Relaxed structures: amorphous Ge20Sn5Se75

A learned potential made each cell by melting and quenching, and DFT then relaxed it at 0 K.

A cell of the glass, with its volume free (20 Ge, 75 Se and 5 Sn atoms), relaxed in r2SCAN+rVV10:
100
Lattice="14.3806 0 0 0 14.3806 0 0 0 14.3806" pbc="T T T"
Se 9.343 1.385 0.09
Se 9.112 12.201 0.41
Se 5.609 0.68 0.479
Se 4.673 9.012 0.667
Se 13.258 2.134 0.824
Se 13.449 5.77 1.092
Ge 12.122 10.935 1.276
Se 4.483 11.265 1.279
Se 9.643 4.878 1.368
Se 13.951 9.459 1.592
Ge 13.952 14.368 1.585
Ge 7.695 0.726 1.67
Se 5.131 4.494 1.904
Se 10.062 9.869 1.958
Se 2.332 11.457 2.167
Se 6.225 8.184 2.256
Se 12.099 13.046 2.346
Se 4.187 0.772 2.354
Se 1.738 4.175 2.474
Se 8.262 12.949 2.47
Ge 12.953 7.575 2.628
Ge 14.225 2.795 2.903
Se 10.744 7.992 3.327
Ge 5.318 2.611 3.361
Ge 5.405 6.279 3.434
Se 0.639 0.648 3.608
Se 7.617 2.05 3.629
Se 11.169 1.908 4.221
Se 12.49 3.833 4.183
Se 2.476 10.482 4.291
Se 7.47 5.849 4.531
Se 14.185 6.828 4.591
Ge 2.614 4.399 4.672
Se 3.468 6.631 4.787
Se 12.411 10.38 4.863
Se 5.486 12.596 4.967
Se 4.274 2.876 5.443
Se 8.746 10.118 5.407
Se 3.248 12.256 5.611
Se 13.868 12.051 5.688
Se 10.053 13.729 5.791
Se 0.922 3.931 6.279
Se 12.511 6.868 6.304
Se 9.423 3.616 6.541
Sn 6.578 10.886 6.519
Ge 12.244 13.473 6.593
Ge 10.708 1.572 6.696
Sn 7.12 7.133 6.707
Se 5.148 8.782 6.739
Se 13.249 1.279 6.84
Se 1.108 8.83 6.958
Se 9.253 8.549 7.1
Sn 12.883 9.57 7.342
Se 2.038 0.367 7.703
Se 6.746 1.557 7.669
Se 1.83 5.153 8.14
Ge 7.883 3.551 8.321
Se 6.467 5.454 8.528
Sn 13.913 6.198 8.5
Se 1.971 10.265 8.615
Se 3.872 13.603 8.627
Se 6.987 12.276 8.665
Se 12.508 4.045 8.975
Se 11.826 13.223 9.012
Se 10.527 0.833 9.224
Sn 14.352 0.042 9.265
Ge 5.132 1.139 9.363
Se 10.309 6.872 9.581
Se 3.567 2.849 9.809
Se 3.075 6.981 10.215
Se 6.598 8.537 10.278
Se 13.67 7.911 10.39
Ge 1.518 8.791 10.408
Ge 7.386 10.781 10.437
Se 8.918 3.214 10.473
Ge 10.789 4.719 10.474
Se 9.693 10.345 10.779
Se 0.654 12.379 10.803
Ge 8.834 8.145 10.973
Se 14.069 1.564 11.319
Se 6.245 1.046 11.488
Ge 4.789 2.893 11.853
Se 6.074 4.938 11.969
Se 6.357 11.931 12.27
Ge 14.149 13.836 12.421
Se 1.669 4.142 12.542
Se 11.951 4.191 12.495
Ge 2.746 6.284 12.482
Se 1.919 9.746 12.556
Se 11.842 13.36 12.845
Se 8.708 7.331 13.177
Se 12.24 11.102 13.266
Se 4.872 6.196 13.528
Se 10.988 7.817 13.51
Se 1.266 7.737 13.625
Se 3.262 2.835 13.669
Se 7.423 10.751 13.972
Se 8.491 3.556 14.208
Ge 11.396 5.632 14.297
Se 1.069 13.447 14.366

A cell of the glass, with its volume free (20 Ge, 75 Se and 5 Sn atoms), relaxed in r2SCAN+rVV10:
100
Lattice="14.4208 0 0 0 14.4208 0 0 0 14.4208" pbc="T T T"
Se 12.135 4.4 0.032
Se 3.645 8.349 0.149
Se 3.018 13.948 0.205
Se 8.322 3.444 0.45
Se 8.165 9.602 0.877
Ge 8.539 7.266 1.113
Se 7.179 0.01 1.239
Se 11.839 8.005 1.2
Se 13.562 13.095 1.244
Se 2.783 11.83 1.282
Se 13.226 1.057 1.55
Se 1.551 5.159 1.734
Se 6.488 6.251 1.73
Ge 2.43 7.374 1.917
Se 0.767 9.052 2.167
Se 10.4 6.59 2.408
Se 0.606 1.833 2.812
Ge 8.209 10.533 3.046
Se 6.144 11.748 2.973
Se 5.411 2.227 3.15
Se 10.251 1.023 3.341
Se 10.268 11.748 3.261
Se 14.027 12.136 3.252
Se 2.024 12.408 3.384
Se 8.311 14.123 3.352
Se 3.998 0.485 3.816
Se 8.335 4.339 3.995
Se 11.46 9.86 4.058
Se 3.28 7.436 4.151
Se 12.037 3.869 4.418
Ge 1.112 8.393 4.433
Se 4.629 3.973 4.521
Se 13.773 6.817 4.695
Se 7.905 8.882 4.711
Ge 13.8 2.313 4.815
Ge 9.903 2.8 4.887
Sn 5.924 12.021 5.499
Ge 6.642 4.44 5.677
Se 12.985 0.333 5.843
Se 1.212 3.246 5.999
Se 0.946 10.234 5.978
Se 4.628 14.191 5.978
Se 10.107 6.467 6.185
Se 6.136 6.645 6.351
Se 11.307 10.25 6.379
Ge 8.926 10.038 6.523
Se 8.281 12.326 6.488
Se 4.825 9.966 6.577
Se 0.743 14.147 6.649
Sn 0.193 5.469 6.705
Se 9.43 2.037 7.085
Se 2.351 6.567 7.645
Ge 8.175 6.792 7.572
Ge 7.581 3.414 7.741
Se 14.206 9.071 7.673
Se 11.527 6.949 7.992
Se 3.44 11.202 8.007
Se 12.724 4.974 8.374
Se 0.147 12.817 8.447
Se 8.279 8.953 8.557
Se 6.166 1.905 8.951
Se 1.356 8.109 9.108
Se 8.159 5.159 9.266
Se 4.992 12.18 9.488
Se 0.133 2.233 9.671
Se 8.174 12.431 9.79
Se 11.525 0.421 9.927
Se 12.326 10.801 9.869
Ge 13.884 0.003 10.099
Se 3.29 3.981 10.077
Sn 10.627 12.55 10.539
Se 5.431 3.272 10.719
Se 3.203 0.266 10.865
Se 4.604 8.442 10.926
Ge 2.005 2.293 11.166
Se 11.894 7.109 11.238
Se 10.163 3.501 11.418
Ge 4.625 10.799 11.394
Ge 11.888 9.398 11.782
Se 2.352 11.035 12.073
Ge 7.738 12.845 12.093
Se 6.439 7.568 12.156
Se 7.435 0.748 12.261
Se 9.597 9.832 12.298
Se 14.148 13.667 12.345
Sn 12.324 2.297 12.518
Se 0.941 6.32 12.467
Ge 2.112 13.356 12.5
Se 9.968 12.111 13.102
Se 6.067 11.524 13.152
Se 9.082 6.73 13.268
Se 13.515 9.674 13.409
Se 1.365 2.546 13.466
Ge 9.929 4.501 13.488
Sn 13.04 6.883 13.564
Se 4.406 4.554 13.664
Ge 2.049 4.802 13.872
Se 10.829 0.401 14.062
Ge 5.285 6.715 14.123
Ge 8.666 1.202 14.267

A cell of the glass, with its volume free (20 Ge, 75 Se and 5 Sn atoms), relaxed in r2SCAN+rVV10:
100
Lattice="14.6149 0 0 0 14.6149 0 0 0 14.6149" pbc="T T T"
Se 11.131 12.631 0.294
Ge 9.022 3.796 0.411
Se 8.952 1.414 0.477
Se 9.402 10.987 0.481
Se 0.179 11.436 0.57
Se 7.32 5.39 0.939
Se 7.589 12.35 0.974
Se 8.831 7.191 1.117
Se 12.972 0.99 1.19
Sn 3.871 13.1 1.432
Se 3.471 3.314 1.537
Se 12.178 9.154 1.674
Ge 12.684 11.479 1.682
Ge 10.838 1.806 1.843
Se 5.8 0.064 1.976
Se 10.777 4.176 1.959
Se 1.791 14.412 2.174
Se 1.474 7.793 2.466
Sn 1.398 10.348 2.55
Se 3.912 10.814 2.585
Ge 4.553 1.805 3.01
Se 8.8 7.796 3.445
Se 10.363 0.31 3.626
Ge 11.006 8.712 3.691
Se 13.104 12.481 3.822
Se 6.531 2.843 3.868
Se 0.524 4.49 3.877
Se 2.768 0.658 4.137
Se 5.762 5.021 4.211
Sn 0.063 6.977 4.419
Se 12.129 6.801 4.541
Se 8.116 12.908 4.544
Se 14.596 10.856 4.652
Se 7.255 10.819 4.945
Se 13.853 1.197 5.175
Se 10.846 10.526 5.244
Ge 11.482 1.314 5.432
Ge 13.658 3.547 5.417
Se 11.248 3.655 5.371
Se 6.909 14.564 5.713
Se 8.925 9.731 6.302
Ge 6.23 5.177 6.53
Se 1.085 7.81 6.63
Se 2.857 12.266 6.788
Se 8.385 6.093 6.926
Se 4.566 6.9 6.899
Se 5.738 8.911 6.953
Se 2.49 1.448 7.178
Se 10.749 0.097 7.338
Ge 8.382 0.426 7.527
Se 5.865 3.057 7.636
Se 13.713 4.448 7.594
Se 14.056 13.643 7.686
Se 4.83 12.6 8.027
Ge 1.775 13.977 8.001
Ge 0.848 5.929 8.056
Se 11.515 7.594 8.279
Se 8.049 2.615 8.414
Se 2.945 4.957 8.542
Se 11.261 11.574 8.912
Se 7.886 13.252 9.046
Se 8.001 6.516 9.239
Se 6.22 9.509 9.169
Sn 2.244 2.66 9.44
Ge 13.516 12.133 9.408
Se 14.429 9.948 9.544
Ge 12.086 9.46 9.622
Se 11.125 4.089 9.716
Se 4.427 10.953 9.666
Ge 10.297 6.326 9.901
Se 14.42 2.086 10.013
Se 14.476 6.66 10.103
Se 2.494 13.867 10.315
Se 3.788 7.489 10.751
Se 4.277 2.016 10.914
Se 5.519 4.011 10.926
Se 8.883 14.072 11.013
Ge 0.503 0.188 11.248
Ge 1.681 6.777 11.62
Se 13.586 13.054 11.611
Se 10.88 9.41 11.65
Se 7.387 11.076 11.922
Ge 11.181 3.482 12.007
Se 11.65 1.155 12.075
Se 10.572 7.122 12.135
Se 7.067 0.223 12.273
Se 1.829 4.583 12.539
Se 9.079 4.279 12.688
Ge 4.318 8.65 12.787
Sn 4.317 4.928 13.01
Se 2.442 10.092 13.087
Se 6.601 9.239 13.157
Se 13.006 4.231 13.335
Se 0.928 8.278 13.307
Se 0.926 0.987 13.439
Ge 6.594 12.769 13.394
Se 4.192 12.794 13.5
Ge 13.32 1.884 13.64
Se 5.181 3.049 14.538
Se 4.471 7.02 14.505

A cell of the glass, with its volume free (20 Ge, 75 Se and 5 Sn atoms), relaxed in r2SCAN+rVV10:
100
Lattice="14.4537 0 0 0 14.4537 0 0 0 14.4537" pbc="T T T"
Sn 7.741 3.581 0.057
Se 11.294 8.733 0.221
Se 2.085 6.297 0.468
Se 5.647 1.123 0.715
Sn 9.178 7.365 0.709
Se 13.379 4.55 1.02
Ge 3.461 10.449 1.089
Ge 0.246 12.556 1.101
Se 3.974 12.753 1.102
Ge 7.253 13.768 1.252
Se 1.243 0.272 1.437
Se 9.502 0.045 1.55
Se 1.162 10.401 1.735
Se 0.165 6.332 1.897
Se 12.516 12.352 2.009
Se 2.692 3.278 2.231
Se 4.974 9.155 2.434
Se 8.182 3.161 2.589
Ge 4.7 2.023 2.719
Se 12.372 1.689 2.938
Se 8.436 6.64 3.025
Se 6.099 3.893 3.315
Se 7.025 12.582 3.286
Ge 0.172 1.037 3.374
Ge 4.66 12.871 3.366
Se 12.943 8.874 3.585
Se 9.168 8.659 3.997
Se 1.416 2.921 4.159
Ge 13.024 12.448 4.315
Se 3.502 6.061 4.365
Se 1.996 7.873 4.434
Se 4.251 0.5 4.458
Ge 3.849 9.396 4.495
Se 11.236 7.835 4.804
Se 3.45 11.67 5.012
Se 0.387 13.798 5.013
Ge 11.598 1.138 5.117
Se 10.45 4.41 5.201
Se 13.707 10.359 5.23
Se 11.034 13.299 5.331
Se 9.568 2.256 5.598
Se 13.83 5.842 6.064
Se 6.961 5.612 6.302
Ge 4.753 6.477 6.372
Se 5.043 8.827 6.48
Se 13.227 2.033 6.646
Ge 12.244 4.215 6.758
Se 7.523 13.22 6.783
Se 8.829 9.866 7.236
Se 6.594 2.088 7.335
Se 2.809 1.579 7.671
Se 9.709 7.762 7.725
Se 13.446 12.677 8.036
Ge 14.118 6.915 8.172
Se 1.788 7.922 8.216
Se 3.714 13.904 8.245
Se 3.743 5.361 8.256
Ge 7.635 6.734 8.343
Ge 6.038 14.419 8.266
Se 1.222 11.781 8.515
Se 12.796 8.841 8.625
Se 10.29 0.6 8.779
Ge 8.807 13.179 8.786
Se 10.069 11.166 8.893
Sn 5.548 3.704 8.953
Se 11.51 4.798 8.955
Ge 0.514 9.637 9.268
Se 1.276 1.969 9.374
Se 3.771 10.697 9.513
Se 6.247 8.141 9.607
Se 13.688 5.195 9.799
Se 7.853 4.81 9.888
Se 12.748 12.445 10.262
Se 7.033 13.735 10.303
Ge 11.492 14.407 10.71
Se 4.771 2.363 10.965
Ge 2.529 3.14 11.056
Se 2.27 5.546 11.128
Se 9.386 8.697 11.298
Se 12.282 2.048 11.581
Se 0.498 9.416 11.615
Sn 7.491 6.898 11.659
Sn 2.628 10.835 11.696
Se 10.219 13.238 12.331
Se 11.306 8.051 12.376
Se 1.895 13.204 12.481
Se 8.311 1.888 12.681
Se 1.653 2.649 13.208
Ge 1.161 4.999 13.155
Se 13.245 5.28 13.23
Se 14.205 12.677 13.231
Se 4.068 9.598 13.441
Se 9.352 5.397 13.504
Se 5.674 6.627 13.555
Se 7.081 12.45 13.729
Ge 9.996 0.654 13.773
Se 12.196 1.57 13.879
Se 5.364 4.347 13.957
Se 8.783 10.94 14.223
Se 7.347 9.006 14.42

A cell of the glass, with its volume free (20 Ge, 75 Se and 5 Sn atoms), relaxed in r2SCAN+rVV10:
100
Lattice="14.4548 0 0 0 14.4548 0 0 0 14.4548" pbc="T T T"
Ge 13.631 10.119 0.085
Se 0.113 0.7 0.199
Ge 0.667 12.854 0.538
Se 5.111 2.282 0.624
Se 9.416 11.523 0.555
Se 14.447 8.023 0.84
Se 3.45 5.668 0.852
Ge 7.408 12.678 1.031
Se 8.322 7.817 1.112
Se 11.312 5.296 1.457
Se 2.79 12.749 1.597
Se 13.492 11.726 1.845
Ge 9.201 1.295 1.96
Se 6.164 10.911 2.011
Se 11.276 0.152 2.082
Ge 8.372 9.984 2.061
Ge 9.43 6.247 2.509
Se 7.738 4.557 2.674
Se 7.374 14.404 2.66
Se 2.365 5.518 2.917
Se 11.473 9.568 3.139
Se 4.692 8.371 3.464
Se 3.28 1.562 3.556
Se 9.236 3.011 3.613
Ge 2.392 13.833 3.665
Se 14.02 3.261 3.838
Se 2.515 7.707 3.865
Se 13.707 6.852 4.142
Se 9.431 10.288 4.159
Se 11.033 13.714 4.232
Se 0.095 13.746 4.255
Se 9.762 6.635 4.825
Se 6.251 7.188 4.775
Ge 11.73 7.919 4.815
Se 3.824 12.468 5.032
Ge 13.967 1.371 5.275
Ge 13.818 4.937 5.542
Se 2.143 10.889 5.619
Se 11.609 0.999 5.716
Ge 4.016 1.62 5.792
Se 6.875 11.275 5.811
Se 6.17 0.596 5.938
Se 4.467 3.933 6.048
Se 13.337 10.635 6.277
Se 11.862 4.07 6.662
Sn 6.516 8.861 6.714
Se 8.032 4.682 6.761
Se 1.315 5.272 6.885
Se 11.702 9.03 6.917
Se 8.756 12.065 7.04
Se 0.722 2.05 7.258
Se 2.519 0.568 7.356
Ge 6.135 3.611 7.689
Se 0.972 7.449 7.671
Ge 3.12 10.562 7.771
Se 4.297 8.492 7.961
Se 8.739 8.592 8.038
Se 6.405 1.275 8.167
Se 4.606 12.328 8.447
Se 11.483 5.547 8.486
Ge 13.907 11.183 8.529
Se 13.657 13.577 8.607
Se 11.298 13.542 8.699
Ge 9.135 5.243 8.787
Se 8.147 12.824 9.183
Se 5.227 4.78 9.54
Se 1.474 10.388 9.474
Se 8.298 7.202 9.865
Se 0.071 4.71 9.959
Ge 14.407 7.226 9.987
Se 12.57 10.202 10.211
Se 8.948 3.43 10.324
Se 5.903 9.639 10.647
Ge 11.235 12.135 10.632
Se 9.002 11.3 10.75
Se 4.547 11.639 10.666
Se 1.302 14.311 10.847
Ge 6.811 4.024 11.115
Se 6.07 1.723 11.527
Se 2.244 3.59 11.622
Se 12.051 2.291 11.653
Se 1.836 7.647 11.691
Ge 13.137 4.391 11.835
Se 11.583 6.174 11.903
Sn 13.653 0.387 12.284
Se 4.859 6.684 12.415
Se 2.988 14.028 12.459
Se 11.718 13.181 12.696
Se 6.707 9.775 12.805
Sn 3.722 2.019 12.933
Se 6.912 5.398 12.987
Sn 1.87 5.654 13.23
Se 0.763 11.305 13.183
Se 6.479 13.369 13.426
Se 11.517 9.441 13.688
Ge 6.792 1.223 13.814
Se 5.059 8.396 13.935
Se 14.093 4.566 14.049
Se 8.975 2.039 14.146
Sn 12.308 7.002 14.256

A cell of the glass, with its volume free (20 Ge, 75 Se and 5 Sn atoms), relaxed in r2SCAN+rVV10:
100
Lattice="14.5972 0 0 0 14.5972 0 0 0 14.5972" pbc="T T T"
Se 6.123 13.174 0.731
Se 8.497 1.858 0.755
Se 4.524 1.652 0.934
Ge 0.249 5.006 0.925
Se 12.747 3.919 1.049
Se 6.189 5.064 1.115
Se 14.585 7.392 1.054
Se 11.384 7.597 1.122
Se 9.02 7.714 1.146
Se 14.562 14.034 1.13
Se 2.748 11.282 1.311
Se 7.437 11.348 1.462
Ge 6.482 2.776 1.745
Se 5.935 9.55 1.695
Ge 12.291 13.736 1.756
Ge 0.814 12.176 2.344
Ge 11.754 5.593 2.398
Se 13.703 10.496 2.417
Se 1.733 4.272 2.694
Se 3.839 0.331 2.817
Se 11.625 1.02 3.052
Se 9.466 0.074 3.241
Se 9.752 4.735 3.332
Se 12.049 11.908 3.281
Ge 8.901 6.939 3.385
Se 1.551 8.77 3.927
Se 0.382 2.883 3.98
Ge 6.539 9.191 3.988
Se 6.708 2.653 4.091
Se 13.19 6.436 4.095
Se 8.753 10.19 4.064
Se 6.66 6.827 4.175
Ge 5.547 0.62 4.42
Se 0.915 13.393 4.377
Se 2.922 7.015 4.716
Se 6.878 13.228 4.71
Se 9.979 8.381 4.949
Ge 13.759 4.47 5.31
Ge 8.92 14.166 5.495
Se 5.127 10.232 5.623
Ge 0.877 9.876 5.931
Se 1.962 12.03 5.989
Se 11.918 3.194 6.075
Se 13.125 10.043 6.226
Se 10.264 12.406 6.348
Se 4.264 0.738 6.398
Ge 3.925 8.326 6.415
Se 8.614 1.42 6.925
Se 13.644 0.095 7.167
Se 0.265 5.546 7.169
Se 2.008 8.924 7.746
Se 11.444 6.592 7.789
Se 7.932 10.032 7.849
Sn 6.284 0.972 7.948
Se 5.278 7.07 7.863
Ge 11.852 13.349 7.865
Ge 11.985 4.285 8.211
Se 13.066 11.194 8.306
Se 9.185 6.339 8.38
Sn 0.689 13.069 8.56
Se 6.115 3.396 8.783
Se 14.247 3.985 8.875
Se 2.561 1.502 9.11
Ge 6.196 8.932 9.057
Se 10.437 3.111 9.545
Se 9.657 10.023 9.464
Se 4.408 10.438 9.46
Se 7.001 13.721 9.55
Se 10.953 13.942 9.89
Ge 4.164 3.08 10.043
Ge 9.221 7.809 10.22
Sn 12.901 1.233 10.308
Se 3.313 5.238 10.49
Ge 5.425 12.264 10.578
Se 6.966 7.854 11.018
Se 0.329 10.167 11.063
Ge 2.855 0.511 11.263
Se 0.781 7.854 11.34
Se 12.623 10.351 11.361
Se 3.306 12.823 11.509
Se 14.213 13.709 11.503
Se 12.229 5.959 11.66
Ge 11.007 3.89 11.795
Se 4.748 1.737 11.916
Se 10.44 7.358 12.232
Se 6.914 11.429 12.223
Se 0.936 0.784 12.576
Se 12.004 2.026 12.759
Se 8.936 4.518 12.792
Se 8.196 2.296 13.078
Sn 3.319 5.182 13.074
Se 0.917 4.359 13.342
Se 7.282 13.479 13.312
Se 5.516 4.018 13.676
Sn 1.472 8.303 13.773
Se 12.61 10.363 13.761
Se 1.589 10.879 13.871
Se 3.829 7.433 14.139
Se 10.575 11.301 14.304
Se 10.933 13.633 14.376
